Relaxed structures from a DFT study of Se on N's site in free-standing monolayer h-BN

They can include metastable forms and reference structures, such as a clean host or a free molecule. Learned potentials proposed many of the starting structures, and made any amorphous part.

A slab (B81N80Se, net moment 1 μB), relaxed in HSE06:
162
Lattice="22.4557 0 0 -11.2278 19.4472 0 0 0 16" pbc="T T F"
Se 0 1.44 13.875
B 1.318 2.201 15.244
B 21.137 2.201 15.245
B 11.228 19.366 15.246
N 2.509 1.435 15.493
N 19.947 1.435 15.494
N -1.25 3.616 15.493
N 1.25 3.616 15.492
B 0 4.335 15.544
N -9.969 18.718 15.494
N 9.969 18.718 15.495
B -8.721 19.44 15.546
B 8.721 19.44 15.547
B 3.747 2.159 15.68
B 18.709 2.159 15.681
N 3.741 3.6 15.724
N 18.715 3.6 15.725
B -2.495 4.326 15.68
B 2.495 4.326 15.679
N 0 5.767 15.706
N 11.228 16.568 15.727
B -9.976 17.284 15.682
B 9.976 17.284 15.682
N -7.481 18.725 15.708
N 7.481 18.725 15.709
N 4.99 1.439 15.787
N 17.466 1.439 15.788
B 4.987 4.32 15.824
B 17.468 4.32 15.826
N -2.493 5.762 15.786
N 2.493 5.762 15.785
B -1.246 6.485 15.785
B 1.247 6.485 15.785
B 11.228 15.129 15.827
N -8.732 16.567 15.788
N 8.732 16.567 15.789
B -7.483 17.286 15.787
B 7.483 17.286 15.788
B -6.236 19.445 15.787
B 6.236 19.445 15.788
B 7.485 0 15.909
B 14.971 0 15.91
N 7.484 1.44 15.906
N 14.972 1.44 15.907
B 6.236 2.16 15.858
B 8.732 2.16 15.935
B 13.724 2.16 15.936
B 16.22 2.16 15.859
N 6.235 3.6 15.869
N 8.731 3.601 15.937
N 13.724 3.601 15.938
N 16.221 3.6 15.871
B 7.483 4.321 15.914
B 14.973 4.321 15.915
N 4.988 5.76 15.868
N 7.484 5.761 15.927
N 14.972 5.761 15.928
N 17.468 5.76 15.87
B -3.741 6.481 15.857
B 3.741 6.481 15.856
B 6.236 6.481 15.913
B 8.732 6.482 15.947
B 13.724 6.482 15.948
B 16.22 6.481 15.914
N -3.742 7.922 15.905
N -1.247 7.923 15.866
N 1.247 7.923 15.866
N 3.742 7.922 15.904
N 6.237 7.922 15.936
N 16.219 7.922 15.937
B -4.989 8.642 15.934
B -2.494 8.643 15.907
B 0 8.644 15.889
B 2.495 8.643 15.906
B 4.989 8.642 15.933
N -2.495 10.083 15.944
N 0 10.083 15.936
N 2.495 10.083 15.944
B 11.228 10.805 15.948
N 8.733 12.246 15.938
N 11.228 12.246 15.929
N 13.723 12.246 15.938
B -7.486 12.966 15.935
B 7.486 12.966 15.935
B 9.981 12.967 15.915
B 12.475 12.967 15.915
N -7.486 14.407 15.907
N -4.991 14.406 15.946
N 4.991 14.406 15.946
N 7.486 14.407 15.907
N 9.981 14.408 15.871
N 12.475 14.408 15.871
B -8.733 15.127 15.859
B -6.238 15.126 15.909
B 6.238 15.126 15.91
B 8.733 15.127 15.86
N -6.237 16.566 15.869
N -3.743 16.566 15.938
N 3.743 16.566 15.939
N 6.237 16.566 15.87
B -4.99 17.286 15.891
B 4.99 17.286 15.892
N -4.99 18.726 15.868
N -2.496 18.727 15.946
N 2.496 18.727 15.947
N 4.99 18.726 15.87
B 9.98 0 15.958
B 12.476 0 15.959
N 9.98 1.441 15.955
N 12.476 1.441 15.955
B 11.228 2.161 15.958
N 11.228 3.601 15.957
B 9.98 4.321 15.951
B 12.476 4.321 15.952
N 9.98 5.762 15.954
N 12.476 5.762 15.955
B 11.228 6.482 15.958
N 8.732 7.923 15.954
N 11.228 7.923 15.96
N 13.724 7.923 15.955
B 7.485 8.643 15.951
B 9.98 8.643 15.958
B 12.476 8.643 15.958
B 14.971 8.643 15.951
N -4.99 10.083 15.954
N 4.99 10.083 15.953
N 7.485 10.084 15.956
N 9.98 10.084 15.955
N 12.475 10.084 15.955
N 14.971 10.084 15.957
B -6.238 10.804 15.957
B -3.742 10.804 15.957
B -1.247 10.804 15.952
B 1.248 10.804 15.951
B 3.743 10.804 15.956
B 6.238 10.804 15.956
B 8.733 10.805 15.952
B 13.723 10.805 15.952
N -6.238 12.245 15.954
N -3.743 12.244 15.967
N -1.248 12.244 15.972
N 1.248 12.244 15.972
N 3.743 12.244 15.967
N 6.238 12.245 15.954
B -4.99 12.965 15.958
B -2.495 12.965 15.972
B 0 12.965 15.977
B 2.495 12.965 15.972
B 4.991 12.965 15.958
N -2.495 14.405 15.973
N 0 14.405 15.982
N 2.495 14.405 15.973
B -3.743 15.126 15.953
B -1.248 15.126 15.977
B 1.248 15.126 15.978
B 3.743 15.126 15.954
N -1.248 16.566 15.973
N 1.248 16.566 15.974
B -2.495 17.286 15.953
B 0 17.287 15.973
B 2.495 17.286 15.954
N 0 18.727 15.969

A slab (B81N80Se, charge -1), relaxed in HSE06:
162
Lattice="22.4557 0 0 -11.2278 19.4472 0 0 0 16" pbc="T T F"
N -1.248 12.244 6.948
N 1.248 12.244 6.948
B 0 12.964 6.944
N -2.495 14.405 6.95
N 0 14.405 6.94
N 2.495 14.405 6.949
B -1.248 15.126 6.946
B 1.248 15.126 6.945
B 4.979 0 7.041
B 7.478 0 7.002
B 9.978 0 6.989
B 12.478 0 6.988
B 14.977 0 7.001
B 17.477 0 7.04
N 7.476 1.44 7.022
N 9.978 1.44 7.011
N 12.478 1.44 7.01
N 14.98 1.44 7.021
B 6.215 2.155 7.045
B 8.723 2.158 7.026
B 11.228 2.159 7.021
B 13.732 2.158 7.025
B 16.241 2.155 7.044
N 8.727 3.599 7.044
N 11.228 3.6 7.041
N 13.728 3.599 7.043
B 9.976 4.318 7.049
B 12.479 4.318 7.049
B -3.726 6.465 7.041
B -1.242 6.472 7.037
B 1.242 6.472 7.037
B 3.726 6.465 7.041
N -3.737 7.915 7.015
N -1.246 7.921 7
N 1.247 7.921 7
N 3.737 7.915 7.015
N 6.233 7.919 7.038
N 16.222 7.919 7.038
B -4.983 8.636 7.019
B -2.491 8.637 6.996
B 0 8.638 6.987
B 2.491 8.637 6.996
B 4.983 8.636 7.018
B 7.48 8.641 7.043
B 14.975 8.641 7.043
N -4.989 10.081 7.002
N -2.495 10.082 6.975
N 0 10.083 6.964
N 2.495 10.082 6.975
N 4.989 10.081 7.002
N 7.484 10.084 7.033
N 14.971 10.084 7.034
B -6.236 10.805 7.013
B -3.741 10.802 6.981
B -1.247 10.801 6.961
B 1.247 10.801 6.961
B 3.741 10.802 6.981
B 6.236 10.805 7.012
B 8.732 10.809 7.042
B 13.724 10.809 7.042
N -6.239 12.247 7.002
N -3.743 12.244 6.969
N 3.743 12.244 6.968
N 6.239 12.247 7.001
N 8.734 12.25 7.035
N 13.722 12.25 7.036
B -7.488 12.975 7.018
B -4.991 12.967 6.982
B -2.496 12.964 6.954
B 2.496 12.964 6.953
B 4.991 12.967 6.981
B 7.488 12.975 7.017
B 9.981 12.979 7.047
B 12.474 12.979 7.047
N -7.489 14.414 7.015
N -4.991 14.406 6.976
N 4.991 14.406 6.975
N 7.49 14.414 7.014
B -8.739 15.149 7.039
B -6.241 15.132 6.997
B -3.745 15.127 6.964
B 3.745 15.127 6.963
B 6.241 15.132 6.996
B 8.739 15.149 7.038
N -6.239 16.568 7.003
N -3.743 16.566 6.969
N -1.248 16.566 6.953
N 1.248 16.566 6.952
N 3.743 16.566 6.968
N 6.239 16.568 7.001
B -7.491 17.296 7.038
B -4.995 17.289 6.991
B -2.497 17.287 6.967
B 0 17.287 6.959
B 2.497 17.287 6.966
B 4.995 17.289 6.99
B 7.491 17.296 7.037
N -4.992 18.727 7.005
N -2.496 18.727 6.982
N 0 18.727 6.975
N 2.497 18.727 6.981
N 4.992 18.727 7.004
B 2.487 0.005 7.134
B 19.969 0.005 7.134
N 4.969 1.438 7.056
N 17.487 1.438 7.055
B 3.694 2.146 7.108
B 18.762 2.146 7.107
N 3.725 3.591 7.105
N 6.226 3.597 7.06
N 16.23 3.597 7.059
N 18.731 3.591 7.104
B -2.458 4.286 7.105
B 0 4.312 7.134
B 2.458 4.286 7.106
B 4.966 4.308 7.074
B 7.472 4.315 7.054
B 14.983 4.315 7.054
B 17.489 4.308 7.074
N -2.482 5.745 7.052
N 2.482 5.745 7.052
N 0 5.762 7.06
N 4.98 5.754 7.057
N 7.479 5.759 7.058
N 9.978 5.761 7.06
N 12.477 5.761 7.06
N 14.977 5.759 7.057
N 17.475 5.754 7.056
B 6.226 6.474 7.051
B 8.727 6.479 7.059
B 11.228 6.481 7.062
B 13.729 6.479 7.059
B 16.23 6.474 7.051
N 8.73 7.922 7.057
N 11.228 7.923 7.064
N 13.725 7.922 7.057
B 9.979 8.644 7.059
B 12.477 8.644 7.059
N 9.98 10.086 7.054
N 12.476 10.086 7.055
B 11.228 10.811 7.054
N 11.228 12.252 7.052
N 9.982 14.418 7.052
N 12.474 14.418 7.053
B 11.228 15.154 7.069
N -8.741 16.586 7.051
N 8.741 16.586 7.05
N 11.228 16.587 7.1
B -9.992 17.336 7.103
B 9.992 17.336 7.103
N -7.484 18.727 7.062
N 7.484 18.727 7.061
N 2.456 1.429 7.167
N 20 1.429 7.167
N -1.218 3.572 7.165
N 1.218 3.572 7.166
N -9.99 18.768 7.164
N 9.99 18.768 7.164
B 0 0.132 7.346
B -1.135 2.095 7.351
B 1.135 2.095 7.351
Se 0 1.441 9.06

A slab (B81N80Se, charge +1), relaxed in rev-vdW-DF2:
162
Lattice="22.5838 0 0 -11.2919 19.5581 0 0 0 16" pbc="T T F"
Se 0.001 1.448 6.911
B 1.447 2.284 8.042
B 21.138 2.284 8.04
B 11.292 19.336 8.04
N 2.555 1.456 8.345
N 20.029 1.456 8.342
N -1.283 3.659 8.343
N 1.283 3.659 8.345
N -10.02 18.791 8.345
N 10.02 18.791 8.343
B 0 4.375 8.408
B -8.758 19.544 8.409
B 8.758 19.544 8.406
B 3.803 2.183 8.628
B 18.781 2.183 8.625
B 2.538 4.375 8.628
B 20.046 4.375 8.626
N 0 5.793 8.633
B 10.027 17.346 8.626
B 12.557 17.346 8.627
N -7.53 18.835 8.635
N 7.53 18.835 8.631
B 17.557 0 8.747
N 3.774 3.627 8.703
N 18.81 3.627 8.7
B -1.259 6.527 8.749
B 1.259 6.527 8.75
N 11.292 16.65 8.702
B 7.524 17.378 8.747
B 5.027 0 8.751
N 5.028 1.45 8.768
N 17.556 1.45 8.764
N -2.515 5.802 8.766
N 2.515 5.802 8.767
N -8.779 16.652 8.767
N 8.779 16.652 8.765
B -7.524 17.378 8.75
B 7.53 0.001 8.924
B 15.054 0.001 8.921
N 7.529 1.45 8.943
N 15.055 1.45 8.94
B 6.285 2.177 8.885
B 16.299 2.177 8.881
N 6.275 3.623 8.921
N 16.308 3.623 8.918
B 5.031 4.353 8.858
B 17.553 4.353 8.855
N 5.021 5.796 8.921
N 17.563 5.796 8.918
B 3.773 6.528 8.885
B 18.811 6.528 8.883
N -3.765 7.969 8.942
N -1.254 7.964 8.855
N 1.254 7.964 8.856
N 3.765 7.969 8.944
B -2.511 8.694 8.924
B 0 8.694 8.882
B 2.511 8.694 8.925
N 0 10.138 8.941
N -7.528 14.486 8.941
N 7.528 14.486 8.94
N 10.037 14.485 8.918
N 12.547 14.485 8.918
B -6.273 15.21 8.923
B 6.273 15.21 8.922
B 8.78 15.2 8.882
B 11.292 15.198 8.855
B 13.804 15.2 8.883
N -6.276 16.663 8.855
N -3.767 16.662 8.939
N 3.767 16.662 8.938
N 6.276 16.663 8.853
B -5.017 17.384 8.881
B 5.017 17.384 8.878
N -5.022 18.836 8.856
N 5.022 18.836 8.852
B 10.038 0.001 8.995
B 12.546 0.001 8.994
N 10.037 1.449 9.014
N 12.547 1.449 9.013
B 8.786 2.175 8.998
B 11.292 2.174 9.03
B 13.798 2.175 8.996
N 8.783 3.622 9.023
N 13.801 3.622 9.022
B 7.533 4.349 8.996
B 15.051 4.349 8.993
N 7.528 5.795 9.025
N 15.055 5.795 9.023
B 6.278 6.522 8.996
B 16.306 6.522 8.994
N 6.274 7.968 9.024
N 16.31 7.968 9.022
B -5.022 8.695 8.997
B 5.022 8.695 8.999
N -5.019 10.141 9.014
N -2.509 10.139 8.966
N 2.509 10.139 8.968
N 5.019 10.141 9.016
B -6.274 10.865 9.03
B -3.765 10.866 8.995
B -1.255 10.866 8.964
B 1.255 10.866 8.965
B 3.765 10.866 8.997
B 6.274 10.865 9.032
N -6.274 12.314 9.013
N -3.765 12.314 8.998
N -1.255 12.313 8.985
N 1.255 12.313 8.985
N 3.765 12.314 8.999
N 6.274 12.314 9.014
N 8.783 12.314 9.022
N 11.292 12.314 9.022
N 13.801 12.314 9.022
B -7.528 13.035 8.996
B -5.019 13.038 8.995
B -2.51 13.039 8.99
B 0 13.039 8.987
B 2.51 13.039 8.991
B 5.019 13.038 8.995
B 7.528 13.035 8.996
B 10.037 13.033 8.993
B 12.547 13.033 8.993
N -5.021 14.489 8.965
N -2.511 14.488 8.984
N 0 14.488 8.99
N 2.511 14.488 8.984
N 5.021 14.489 8.965
B -3.764 15.212 8.963
B -1.255 15.212 8.986
B 1.255 15.212 8.986
B 3.764 15.212 8.962
N -1.256 16.662 8.983
N 1.256 16.662 8.983
B -2.509 17.385 8.963
B 0 17.385 8.989
B 2.509 17.385 8.962
N -2.511 18.835 8.966
N 0 18.835 8.997
N 2.511 18.835 8.964
N 11.292 3.622 9.053
B 10.039 4.348 9.054
B 12.545 4.348 9.054
N 10.037 5.795 9.073
N 12.547 5.795 9.073
B 8.785 6.521 9.062
B 11.292 6.52 9.083
B 13.799 6.521 9.061
N 8.783 7.968 9.074
N 11.292 7.968 9.089
N 13.801 7.968 9.073
B 7.53 8.693 9.055
B 10.038 8.692 9.083
B 12.546 8.692 9.082
B 15.054 8.693 9.054
N 7.528 10.141 9.054
N 10.037 10.141 9.073
N 12.546 10.141 9.072
N 15.056 10.141 9.053
B 8.783 10.864 9.054
B 11.292 10.863 9.06
B 13.801 10.864 9.053

A slab (B81N80Se, net moment 1 μB), relaxed in rev-vdW-DF2:
162
Lattice="22.5838 0 0 -11.2919 19.5581 0 0 0 16" pbc="T T F"
B 11.292 2.173 6.946
N 11.292 3.622 6.947
N 0 18.834 6.948
B 7.527 0 7.006
B 10.037 0 6.954
B 12.547 0 6.954
B 15.057 0 7.006
N 7.526 1.449 7.003
N 10.037 1.449 6.951
N 12.547 1.449 6.95
N 15.058 1.448 7.002
B 8.781 2.173 6.971
B 13.802 2.173 6.97
N 6.271 3.621 7.043
N 8.781 3.622 6.968
N 13.803 3.622 6.968
N 16.313 3.621 7.042
B 7.526 4.345 6.997
B 10.036 4.346 6.955
B 12.547 4.346 6.954
B 15.058 4.345 6.996
N 7.526 5.794 6.989
N 10.037 5.795 6.957
N 12.547 5.795 6.957
N 15.057 5.794 6.988
B 6.271 6.518 7.01
B 8.782 6.519 6.97
B 11.292 6.519 6.957
B 13.802 6.519 6.969
B 16.312 6.518 7.009
N -3.763 7.967 7.036
N 3.763 7.967 7.036
N 6.272 7.967 6.996
N 8.782 7.968 6.971
N 11.292 7.968 6.963
N 13.802 7.968 6.97
N 16.311 7.967 6.995
B -5.018 8.692 7.006
B -2.509 8.693 7.041
B 2.509 8.693 7.041
B 5.018 8.692 7.006
B 7.527 8.692 6.981
B 10.037 8.692 6.969
B 12.547 8.692 6.969
B 15.057 8.692 6.98
N -5.018 10.141 6.993
N -2.509 10.141 7.01
N 0 10.142 7.022
N 2.509 10.141 7.01
N 5.018 10.141 6.993
N 7.528 10.141 6.982
N 10.037 10.142 6.978
N 12.547 10.142 6.978
N 15.056 10.141 6.981
B -6.273 10.866 6.987
B -3.764 10.866 6.995
B -1.255 10.866 7.006
B 1.255 10.866 7.006
B 3.764 10.866 6.995
B 6.273 10.866 6.987
B 8.783 10.866 6.986
B 11.292 10.866 6.986
B 13.801 10.866 6.985
N -6.274 12.315 6.992
N -3.764 12.314 6.986
N -1.255 12.315 6.986
N 1.255 12.315 6.986
N 3.764 12.314 6.986
N 6.274 12.315 6.992
N 8.783 12.315 7.002
N 11.292 12.316 7.009
N 13.801 12.315 7.002
B -7.528 13.039 7.007
B -5.019 13.039 6.99
B -2.509 13.039 6.982
B 0 13.039 6.98
B 2.509 13.039 6.982
B 5.019 13.039 6.991
B 7.528 13.039 7.007
B 10.037 13.04 7.023
B 12.546 13.04 7.023
N -7.528 14.488 7.033
N -5.019 14.488 6.998
N -2.509 14.488 6.976
N 0 14.488 6.968
N 2.509 14.488 6.976
N 5.019 14.488 6.998
N 7.528 14.488 7.033
B -6.273 15.212 7.03
B -3.764 15.212 6.989
B -1.255 15.212 6.967
B 1.255 15.212 6.967
B 3.764 15.212 6.989
B 6.273 15.212 7.03
N -3.764 16.661 6.995
N -1.255 16.661 6.961
N 1.255 16.661 6.96
N 3.764 16.661 6.995
B -5.018 17.385 7.038
B -2.509 17.385 6.974
B 0 17.385 6.955
B 2.509 17.385 6.974
B 5.018 17.385 7.037
N -2.51 18.834 6.972
N 2.51 18.834 6.971
N 5.019 1.447 7.13
N 17.565 1.447 7.129
B 6.272 2.172 7.054
B 16.312 2.172 7.053
B 5.016 4.345 7.094
B 17.568 4.345 7.093
N -2.508 5.796 7.147
N 2.508 5.796 7.148
N 5.017 5.794 7.055
N 17.567 5.794 7.054
B -3.763 6.519 7.075
B 3.763 6.519 7.076
N -1.254 7.969 7.081
N 1.254 7.969 7.081
B 0 8.694 7.063
N 10.037 14.489 7.066
N 12.546 14.489 7.066
B -8.782 15.213 7.077
B 8.782 15.213 7.077
B 11.292 15.214 7.108
N -8.781 16.661 7.145
N -6.273 16.661 7.064
N 6.272 16.661 7.064
N 8.781 16.661 7.145
B -7.525 17.384 7.144
B 7.525 17.384 7.144
N -5.018 18.833 7.053
N 5.018 18.833 7.052
B -6.271 19.556 7.135
B 6.271 19.556 7.135
B 3.77 2.171 7.242
B 18.814 2.171 7.241
N 3.763 3.621 7.198
N 18.821 3.621 7.197
B -2.511 4.352 7.249
B 2.511 4.352 7.249
N 0 5.801 7.236
B -1.254 6.523 7.156
B 1.254 6.523 7.156
N 11.292 16.661 7.206
B -10.033 17.381 7.25
B 10.033 17.381 7.25
N -7.523 18.831 7.222
N 7.523 18.831 7.222
N 2.526 1.444 7.438
N 20.058 1.444 7.437
N -1.258 3.638 7.441
N 1.258 3.638 7.442
B 0 4.361 7.395
N -10.025 18.823 7.439
N 10.025 18.823 7.439
B -8.769 19.551 7.388
B 8.769 19.55 7.388
B 1.334 2.218 7.689
B 21.25 2.218 7.688
B 11.292 19.467 7.687
Se 0 1.448 9.054

A slab (B81N80Se, charge -1), relaxed in rev-vdW-DF2:
162
Lattice="22.5838 0 0 -11.2919 19.5581 0 0 0 16" pbc="T T F"
B 10.029 0.001 6.935
N 12.546 1.446 6.92
N 15.054 1.44 6.923
N 10.038 1.45 6.946
B 11.295 2.173 6.933
B 13.807 2.168 6.919
B 16.323 2.158 6.932
N 11.301 3.624 6.936
N 13.813 3.618 6.915
N 16.33 3.608 6.917
N 18.854 3.586 6.93
B -2.428 4.246 6.934
B 12.561 4.345 6.922
B 15.079 4.335 6.91
B 17.606 4.315 6.914
N -2.469 5.73 6.927
N 12.561 5.797 6.918
N 15.074 5.788 6.901
N 17.591 5.77 6.898
B -3.723 6.47 6.906
B 11.307 6.524 6.931
B 13.821 6.517 6.906
B 16.338 6.502 6.895
N -3.745 7.935 6.898
N -1.244 7.937 6.933
N 11.304 7.975 6.923
N 13.815 7.97 6.9
N 16.326 7.957 6.89
B -4.998 8.673 6.891
B -2.496 8.665 6.907
B 10.049 8.703 6.933
B 12.56 8.7 6.907
B 15.072 8.691 6.893
N -5.013 10.131 6.888
N -2.507 10.124 6.899
N -0.002 10.125 6.927
N 2.507 10.131 6.949
N 7.534 10.149 6.941
N 15.062 10.145 6.889
N 10.046 10.153 6.921
N 12.555 10.152 6.9
B -6.268 10.869 6.887
B -3.761 10.856 6.891
B -1.256 10.851 6.907
B 1.25 10.852 6.93
B 3.76 10.858 6.941
B 6.275 10.868 6.94
B 8.789 10.878 6.927
B 11.299 10.884 6.908
B 13.808 10.881 6.893
N -6.279 12.324 6.887
N -3.77 12.311 6.889
N -1.263 12.304 6.898
N 1.246 12.303 6.913
N 3.756 12.306 6.923
N 6.271 12.315 6.926
N 8.785 12.326 6.92
N 11.295 12.334 6.904
N 13.799 12.334 6.891
B -5.025 13.046 6.89
B -2.517 13.034 6.894
B -0.01 13.029 6.903
B 2.499 13.029 6.914
B 5.011 13.033 6.922
B 7.526 13.046 6.924
B -7.535 13.066 6.89
B 10.039 13.064 6.915
B 12.545 13.072 6.897
N -7.546 14.521 6.897
N -5.033 14.498 6.896
N -2.522 14.485 6.896
N -0.013 14.48 6.9
N 2.495 14.477 6.908
N 5.004 14.478 6.92
N 7.52 14.49 6.928
N 10.035 14.511 6.921
N 12.538 14.523 6.899
B -6.29 15.237 6.905
B -3.778 15.218 6.903
B -1.268 15.208 6.901
B 1.241 15.204 6.904
B 3.75 15.202 6.915
B 6.26 15.205 6.93
B 8.775 15.231 6.936
B -8.805 15.272 6.905
B 11.285 15.263 6.917
N 3.744 16.649 6.918
N 6.248 16.646 6.942
N -8.819 16.728 6.925
N -6.294 16.685 6.929
N -3.779 16.667 6.922
N -1.269 16.658 6.908
N 1.238 16.653 6.905
N 11.278 16.709 6.933
B -5.037 17.399 6.948
B -2.523 17.387 6.924
B -0.014 17.381 6.91
B 2.494 17.377 6.913
B 5 17.374 6.934
B -10.083 17.505 6.935
N -2.519 18.837 6.942
N -0.011 18.831 6.917
N 2.493 18.826 6.915
N 4.993 18.82 6.94
B 3.751 19.55 6.926
B 1.245 19.554 6.917
B 7.517 0.006 6.98
N 17.565 1.43 6.957
N 20.073 1.399 7.023
N 7.53 1.455 7.004
B -1.12 1.943 7.043
B 18.851 2.136 6.977
B 8.784 2.177 6.979
N -1.169 3.497 6.968
N 8.793 3.627 6.987
B 7.538 4.352 7.029
B 10.048 4.35 6.959
N 7.542 5.803 7.016
N 10.05 5.801 6.955
B -1.231 6.473 6.963
B 6.284 6.525 7.032
B 8.795 6.526 6.976
N 1.259 7.951 6.999
N 3.771 7.967 7.01
N 6.283 7.974 6.992
N 8.794 7.977 6.957
B 0.003 8.669 6.953
B 2.509 8.68 6.987
B 5.023 8.692 6.985
B 7.537 8.7 6.963
N 5.02 10.141 6.953
N 8.766 16.67 6.96
B -7.556 17.428 6.96
B 7.504 17.374 6.965
B 10.02 17.431 6.981
N -5.031 18.846 6.992
N 7.482 18.808 6.984
N -7.554 18.87 7.05
N 9.994 18.858 7.029
N -10.102 18.97 6.968
B 6.252 19.543 6.963
B 8.735 19.531 7.012
B 4.999 0.017 7.058
B -0.131 0.233 7.05
N 5.023 1.463 7.11
B 6.275 2.181 7.066
N 6.288 3.631 7.086
B 5.032 4.354 7.147
N 0.019 5.754 7.054
N 2.524 5.792 7.115
N 5.034 5.803 7.088
B 1.26 6.494 7.064
B 3.772 6.517 7.071
B 2.468 0.05 7.157
B 0.023 4.285 7.16
B 3.772 2.187 7.257
N 3.789 3.636 7.262
B 2.525 4.346 7.26
N 2.53 1.476 7.424
N 1.289 3.626 7.427
B 1.352 2.228 7.826
Se 0.012 1.449 9.113
